Relaxed structures: P-62m NaO(10-10) on Fm-3m MgO(100)

2 cells of NaO(10-10) on 6 of MgO(100), with [1-210] along [011]; the film is strained by +0.9% and −3.1% in the plane and +0.9% along its normal. The learned potential PET-MAD placed the film on the substrate, for up to three pairs of terminations. DFT then relaxed up to 6 Å on each side of the interface, with the rest of the substrate held and the rest of the film rigid, and the same atoms of each slab alone.

The interface (54 Mg, 48 Na and 102 O atoms), relaxed in r2SCAN+rVV10:
204
Lattice="5.9181 0 0 0 8.8772 0 0 0 51.84" pbc="T T F"
Mg 2.956 0 6.526
Mg 5.915 0 6.526
O 1.477 1.479 6.51
O 4.436 1.479 6.51
Mg 2.956 2.959 6.526
Mg 5.915 2.959 6.526
O 1.477 4.438 6.51
O 4.436 4.438 6.51
Mg 2.956 5.918 6.526
Mg 5.915 5.918 6.526
O 1.477 7.397 6.51
O 4.436 7.397 6.51
O 2.956 -0.001 8.633
O 5.915 -0.001 8.633
Mg 1.477 1.479 8.614
Mg 4.436 1.479 8.614
O 2.956 2.958 8.633
O 5.915 2.958 8.633
Mg 1.477 4.439 8.614
Mg 4.436 4.439 8.614
O 2.956 5.918 8.633
O 5.915 5.918 8.633
Mg 1.477 7.397 8.614
Mg 4.436 7.397 8.614
Mg 2.957 0 10.709
Mg 5.916 0 10.709
O 1.478 1.479 10.726
O 4.437 1.479 10.726
Mg 2.957 2.959 10.709
Mg 5.916 2.959 10.709
O 1.478 4.438 10.726
O 4.437 4.438 10.726
Mg 2.957 5.918 10.709
Mg 5.916 5.918 10.709
O 1.478 7.397 10.726
O 4.437 7.397 10.726
O 0 0 12.809
O 2.959 0 12.809
Mg 1.48 1.48 12.809
Mg 4.439 1.48 12.809
O 0 2.959 12.809
O 2.959 2.959 12.809
Mg 1.48 4.439 12.809
Mg 4.439 4.439 12.809
O 0 5.918 12.809
O 2.959 5.918 12.809
Mg 1.48 7.398 12.809
Mg 4.439 7.398 12.809
Mg 0 0 14.901
Mg 2.959 0 14.901
O 1.48 1.48 14.901
O 4.439 1.48 14.901
Mg 0 2.959 14.901
Mg 2.959 2.959 14.901
O 1.48 4.439 14.901
O 4.439 4.439 14.901
Mg 0 5.918 14.901
Mg 2.959 5.918 14.901
O 1.48 7.398 14.901
O 4.439 7.398 14.901
O 0 0 16.994
O 2.959 0 16.994
Mg 1.48 1.48 16.994
Mg 4.439 1.48 16.994
O 0 2.959 16.994
O 2.959 2.959 16.994
Mg 1.48 4.439 16.994
Mg 4.439 4.439 16.994
O 0 5.918 16.994
O 2.959 5.918 16.994
Mg 1.48 7.398 16.994
Mg 4.439 7.398 16.994
Mg 0.001 0.004 19.091
Mg 2.959 0.006 19.091
O 1.474 1.484 19.095
O 4.445 1.482 19.097
Mg 0 2.959 19.093
Mg 2.96 2.959 19.098
O 1.474 4.436 19.097
O 4.445 4.437 19.096
Mg 0.001 5.917 19.091
Mg 2.959 5.915 19.092
O 1.475 7.399 19.09
O 4.444 7.4 19.094
O 2.955 5.912 21.148
O 0.008 0.006 21.222
O 2.952 0.017 21.151
Mg 1.445 1.488 21.21
Mg 4.476 1.478 21.212
O 2.963 2.957 21.179
O 5.916 2.957 21.23
Mg 1.445 4.436 21.214
Mg 4.475 4.441 21.204
O 0.004 5.92 21.216
Mg 1.453 7.399 21.184
Mg 4.467 7.404 21.191
Mg 2.96 5.927 23.127
Mg 2.948 8.873 23.126
Mg 2.969 2.966 23.16
O 4.397 4.462 23.341
O 1.543 7.398 23.314
O 4.374 7.412 23.263
O 1.532 1.486 23.397
O 4.392 1.451 23.39
O 1.53 4.447 23.362
Mg 0.002 5.965 23.47
Mg 0.024 8.824 23.508
Mg 5.902 2.957 23.566
Na 4.152 0.519 25.647
Na 4.168 4.769 25.607
O 5.803 6.368 25.578
O 5.767 3.21 25.654
Na 1.964 7.143 25.719
O 5.82 7.893 25.672
Na 1.95 2.498 25.824
O 5.88 1.758 26.042
Na 0.725 4.823 27.308
O 2.888 4.075 27.397
O 2.9 5.595 27.36
Na 4.683 7.066 27.429
O 2.908 8.507 27.406
Na 0.73 0.358 27.534
O 2.902 1.145 27.48
Na 4.638 2.627 27.583
Na 2.013 2.624 29.045
Na 2.036 7.034 29.026
O 5.832 6.272 29.216
O 5.842 7.806 29.247
O 5.838 1.856 29.313
O 5.851 3.395 29.271
Na 3.972 0.386 29.432
Na 3.964 4.848 29.413
Na 1.006 0.396 30.847
Na 1.006 4.834 30.847
O 2.835 1.854 31.029
O 2.914 3.385 31.025
O 2.835 6.293 31.029
O 2.914 7.823 31.025
Na 4.984 2.609 31.217
Na 4.984 7.048 31.217
Na 3.659 0.401 32.807
O 5.877 1.148 32.808
Na 1.708 2.632 32.809
O 5.826 4.072 32.81
Na 3.659 4.84 32.807
O 5.877 5.586 32.808
Na 1.708 7.07 32.809
O 5.826 8.511 32.81
Na 4.985 2.608 34.401
Na 4.985 7.047 34.401
O 2.835 1.853 34.587
O 2.915 3.385 34.593
O 2.835 6.292 34.587
O 2.915 7.823 34.593
Na 1.008 0.394 34.768
Na 1.008 4.833 34.768
Na 3.965 0.396 36.184
Na 3.965 4.834 36.184
O 5.794 1.854 36.366
O 5.873 3.385 36.361
O 5.794 6.293 36.366
O 5.873 7.823 36.361
Na 2.025 2.609 36.554
Na 2.025 7.048 36.554
Na 0.7 0.401 38.144
O 2.918 1.148 38.144
Na 4.667 2.632 38.145
O 2.867 4.072 38.146
Na 0.7 4.84 38.144
O 2.918 5.586 38.144
Na 4.667 7.07 38.145
O 2.867 8.511 38.146
Na 2.026 2.608 39.737
Na 2.026 7.047 39.737
O 5.794 1.853 39.924
O 5.874 3.385 39.929
O 5.794 6.292 39.924
O 5.874 7.823 39.929
Na 3.967 0.394 40.105
Na 3.967 4.833 40.105
Na 1.007 0.401 41.519
Na 1.007 4.84 41.519
O 2.877 1.85 41.679
O 2.89 3.383 41.679
O 2.877 6.289 41.679
O 2.89 7.821 41.679
Na 4.984 2.619 41.9
Na 4.984 7.058 41.9
Na 1.71 2.625 43.431
Na 1.71 7.064 43.431
Na 3.651 0.402 43.496
Na 3.651 4.84 43.496
O 5.862 1.162 43.559
O 5.861 4.081 43.56
O 5.862 5.6 43.559
O 5.861 8.52 43.56
Na 4.872 2.62 45.087
Na 4.872 7.059 45.087
O 2.846 1.865 45.178
O 2.847 3.377 45.191
O 2.846 6.304 45.178
O 2.847 7.816 45.191
Na 1.25 0.405 45.38
Na 1.25 4.843 45.38

The strained slab of P-62m NaO(10-10) alone (48 Na and 48 O atoms), relaxed in r2SCAN+rVV10:
96
Lattice="5.9181 0 0 0 8.8772 0 0 0 33.6" pbc="T T F"
Na 4.267 0.42 6.881
Na 4.267 4.858 6.88
O 5.84 1.881 7.093
O 5.839 3.395 7.091
O 5.84 6.32 7.093
O 5.839 7.834 7.092
Na 1.943 2.64 7.18
Na 1.943 7.079 7.18
Na 0.725 0.419 8.749
O 2.932 1.177 8.702
O 2.932 4.101 8.702
Na 0.725 4.857 8.748
O 2.932 5.615 8.701
O 2.932 8.539 8.702
Na 4.697 2.639 8.838
Na 4.697 7.077 8.838
Na 2.056 2.637 10.355
Na 2.056 7.075 10.355
O 5.869 1.865 10.594
O 5.878 3.402 10.598
O 5.869 6.304 10.594
O 5.878 7.84 10.598
Na 3.996 0.416 10.735
Na 3.996 4.854 10.735
Na 1.037 0.412 12.169
Na 1.037 4.851 12.169
O 2.944 3.401 12.347
O 2.944 7.84 12.347
O 2.865 1.87 12.351
O 2.865 6.309 12.351
Na 5.015 2.625 12.539
Na 5.015 7.064 12.539
Na 3.69 0.417 14.129
O 5.908 1.164 14.129
Na 1.739 2.648 14.13
O 5.856 4.088 14.131
Na 3.69 4.856 14.129
O 5.908 5.603 14.129
Na 1.739 7.086 14.13
O 5.856 8.527 14.131
Na 5.016 2.624 15.722
Na 5.016 7.063 15.722
O 2.866 1.87 15.909
O 2.945 3.401 15.914
O 2.866 6.308 15.909
O 2.945 7.839 15.914
Na 1.038 0.41 16.09
Na 1.038 4.849 16.09
Na 3.996 0.412 17.505
Na 3.996 4.851 17.505
O 5.825 1.87 17.687
O 5.903 3.401 17.683
O 5.825 6.309 17.687
O 5.903 7.84 17.683
Na 2.056 2.625 17.875
Na 2.056 7.064 17.875
Na 0.731 0.417 19.465
O 2.949 1.164 19.466
Na 4.698 2.648 19.467
O 2.897 4.088 19.468
Na 0.731 4.856 19.465
O 2.949 5.603 19.466
Na 4.698 7.086 19.467
O 2.897 8.527 19.468
Na 2.056 2.624 21.058
Na 2.056 7.063 21.058
O 5.825 1.87 21.245
O 5.825 6.308 21.245
O 5.904 3.401 21.25
O 5.904 7.839 21.25
Na 3.997 0.41 21.426
Na 3.997 4.849 21.426
Na 1.038 0.417 22.84
Na 1.038 4.856 22.84
O 2.908 1.866 23.001
O 2.92 3.399 23
O 2.908 6.305 23.001
O 2.92 7.838 23
Na 5.014 2.636 23.221
Na 5.014 7.074 23.221
Na 3.682 0.418 24.818
Na 1.74 2.641 24.752
Na 3.682 4.857 24.818
Na 1.74 7.08 24.752
O 5.892 1.178 24.881
O 5.891 4.098 24.882
O 5.892 5.616 24.881
O 5.891 8.536 24.882
Na 4.902 2.636 26.408
Na 4.902 7.075 26.408
O 2.877 1.881 26.5
O 2.878 3.394 26.512
O 2.877 6.32 26.5
O 2.878 7.832 26.512
Na 1.281 0.421 26.701
Na 1.281 4.859 26.701
